Relaxed crystal structures

KNb8O14 (Pbam), relaxed in r2SCAN:
{"group": "Pbam", "cell": {"a": 9.353, "b": 10.275, "c": 5.913}, "sites": [["K", "2a", 0, 0, 0], ["Nb", "4g", 0.1211, 0.3331, 0], ["Nb", "4h", 0.1137, 0.8389, 0.5], ["Nb", "8i", 0.1264, 0.5761, 0.2338], ["O", "2b", 0, 0, 0.5], ["O", "2d", 0, 0.5, 0.5], ["O", "4g", 0.2458, 0.157, 0], ["O", "4h", 0.2313, 0.6775, 0.5], ["O", "8i", 0.0056, 0.7517, 0.2503], ["O", "8i", 0.2462, 0.9103, 0.2543]]}

InNb8O14 (Pbam), relaxed in r2SCAN:
{"group": "Pbam", "cell": {"a": 9.394, "b": 10.29, "c": 5.921}, "sites": [["In", "2a", 0, 0, 0], ["Nb", "4g", 0.1209, 0.3333, 0], ["Nb", "4h", 0.1132, 0.838, 0.5], ["Nb", "8i", 0.1262, 0.5754, 0.2338], ["O", "2b", 0, 0, 0.5], ["O", "2d", 0, 0.5, 0.5], ["O", "4g", 0.2475, 0.1578, 0], ["O", "4h", 0.2303, 0.677, 0.5], ["O", "8i", 0.0056, 0.7504, 0.2523], ["O", "8i", 0.2476, 0.9095, 0.2553]]}

KNb8O14 (P-3m1), relaxed in r2SCAN:
{"group": "P-3m1", "cell": {"a": 5.942, "c": 9.13}, "sites": [["K", "1b", 0, 0, 0.5], ["Nb", "6i", 0.1566, 0.8434, 0.1299], ["Nb", "2d", "2/3", "1/3", 0.399], ["O", "3e", 0.5, 0, 0], ["O", "3f", 0.5, 0, 0.5], ["O", "6i", 0.8271, 0.1729, 0.2587], ["O", "2d", "1/3", "2/3", 0.2423]]}

BaNb8O14 (P-3m1), relaxed in r2SCAN:
{"group": "P-3m1", "cell": {"a": 5.96, "c": 9.232}, "sites": [["Ba", "1b", 0, 0, 0.5], ["Nb", "6i", 0.1564, 0.8436, 0.127], ["Nb", "2d", "2/3", "1/3", 0.396], ["O", "3e", 0.5, 0, 0], ["O", "3f", 0.5, 0, 0.5], ["O", "6i", 0.831, 0.169, 0.2597], ["O", "2d", "1/3", "2/3", 0.2372]]}

Nb8O13(OH) (P2/m), relaxed in r2SCAN:
{"group": "P2/m", "cell": {"a": 9.335, "b": 5.902, "c": 10.306, "beta": 90.94}, "sites": [["H", "2m", 0.1391, 0, 0.0856], ["Nb", "2m", 0.1159, 0, 0.3379], ["Nb", "2m", 0.3835, 0, 0.8308], ["Nb", "2n", 0.1107, 0.5, 0.8415], ["Nb", "2n", 0.3849, 0.5, 0.342], ["Nb", "4o", 0.1314, 0.2385, 0.5765], ["Nb", "4o", 0.3758, 0.2377, 0.0724], ["O", "1b", 0, 0.5, 0], ["O", "1h", 0.5, 0.5, 0.5], ["O", "1f", 0, 0.5, 0.5], ["O", "1e", 0.5, 0.5, 0], ["O", "2m", 0.2219, 0, 0.1434], ["O", "2m", 0.2528, 0, 0.6574], ["O", "2n", 0.2348, 0.5, 0.6798], ["O", "2n", 0.2706, 0.5, 0.1736], ["O", "4o", 0.0083, 0.253, 0.7486], ["O", "4o", 0.489, 0.2509, 0.2493], ["O", "4o", 0.2493, 0.255, 0.9081], ["O", "4o", 0.2486, 0.2584, 0.4072]]}

KNb8O14 (C2/m), relaxed in r2SCAN:
{"group": "C2/m", "cell": {"a": 30.861, "b": 5.924, "c": 9.285, "beta": 89.99}, "sites": [["K", "2a", 0, 0, 0], ["K", "4i", 0.1657, 0, 0.4991], ["Nb", "4i", 0.0536, 0.5, 0.8851], ["Nb", "4i", 0.1117, 0, 0.119], ["Nb", "4i", 0.2225, 0, 0.8658], ["Nb", "8j", 0.1916, 0.2334, 0.13], ["Nb", "8j", 0.1412, 0.2336, 0.8732], ["Nb", "4i", 0.0554, 0, 0.6198], ["Nb", "8j", 0.025, 0.2308, 0.3734], ["Nb", "4i", 0.1103, 0.5, 0.3841], ["Nb", "4i", 0.2212, 0.5, 0.5993], ["O", "2b", 0, 0.5, 0], ["O", "2d", 0, 0.5, 0.5], ["O", "4e", 0.25, 0.25, 0], ["O", "4f", 0.25, 0.25, 0.5], ["O", "8j", 0.0834, 0.2515, 0.995], ["O", "8j", 0.0842, 0.2502, 0.495], ["O", "4i", 0.1682, 0.5, -0.0015], ["O", "4i", 0.1687, 0.5, 0.504], ["O", "4i", 0.0529, 0, 0.2442], ["O", "4i", 0.0598, 0.5, 0.2651], ["O", "8j", 0.138, 0.2549, 0.2557], ["O", "4i", 0.2224, 0, 0.254], ["O", "4i", 0.2199, 0.5, 0.245], ["O", "8j", 0.0299, 0.2539, 0.7551], ["O", "4i", 0.1148, 0, 0.7437], ["O", "4i", 0.1075, 0.5, 0.7681], ["O", "8j", 0.1976, 0.2574, 0.7451]]}

CsNb8O14 (C2/m), relaxed in r2SCAN:
{"group": "C2/m", "cell": {"a": 30.952, "b": 5.946, "c": 9.432, "beta": 89.79}, "sites": [["Cs", "2a", 0, 0, 0], ["Cs", "4i", 0.1657, 0, 0.4989], ["Nb", "4i", 0.054, 0.5, 0.8833], ["Nb", "4i", 0.1118, 0, 0.1176], ["Nb", "4i", 0.2226, 0, 0.8671], ["Nb", "8j", 0.1915, 0.2339, 0.1273], ["Nb", "8j", 0.1414, 0.233, 0.8746], ["Nb", "4i", 0.0554, 0, 0.6185], ["Nb", "8j", 0.0245, 0.2304, 0.3748], ["Nb", "4i", 0.1092, 0.5, 0.3792], ["Nb", "4i", 0.2212, 0.5, 0.6012], ["O", "2b", 0, 0.5, 0], ["O", "2d", 0, 0.5, 0.5], ["O", "4e", 0.25, 0.25, 0], ["O", "4f", 0.25, 0.25, 0.5], ["O", "8j", 0.0839, 0.2545, 0.9939], ["O", "8j", 0.0833, 0.2542, 0.493], ["O", "4i", 0.1682, 0.5, 0.9976], ["O", "4i", 0.1697, 0.5, 0.5059], ["O", "4i", 0.0542, 0, 0.2515], ["O", "4i", 0.0588, 0.5, 0.2662], ["O", "8j", 0.1373, 0.2604, 0.2491], ["O", "4i", 0.2224, 0, 0.2468], ["O", "4i", 0.2194, 0.5, 0.2403], ["O", "8j", 0.0306, 0.2588, 0.7495], ["O", "4i", 0.1129, 0, 0.7518], ["O", "4i", 0.108, 0.5, 0.7709], ["O", "8j", 0.1983, 0.2597, 0.7495]]}

KNb8O14 (P63/mmc), relaxed in r2SCAN:
{"group": "P6_3/mmc", "cell": {"a": 6.024, "c": 19.191}, "sites": [["K", "2b", 0, 0, 0.25], ["Nb", "12k", 0.1563, 0.8437, 0.0606], ["Nb", "4f", "2/3", "1/3", 0.1799], ["O", "6g", 0.5, 0, 0], ["O", "6h", 0.5289, 0.4711, 0.25], ["O", "12k", 0.8321, 0.1679, 0.1231], ["O", "4f", "1/3", "2/3", 0.1117]]}

KNb8O14 (P2/m), relaxed in r2SCAN:
{"group": "P2/m", "cell": {"a": 5.24, "b": 6.118, "c": 10.255, "beta": 110.86}, "sites": [["K", "1a", 0, 0, 0], ["Nb", "2m", 0.1988, 0, 0.3667], ["Nb", "2n", 0.2306, 0.5, 0.8845], ["Nb", "4o", 0.2413, 0.2348, 0.6195], ["O", "1b", 0, 0.5, 0], ["O", "1f", 0, 0.5, 0.5], ["O", "4o", 0.0232, 0.2457, 0.7568], ["O", "2l", 0.5, 0.2225, 0.5], ["O", "2j", 0.5, 0.2947, 0], ["O", "2m", 0.5003, 0, 0.2695], ["O", "2n", 0.4268, 0.5, 0.7476]]}
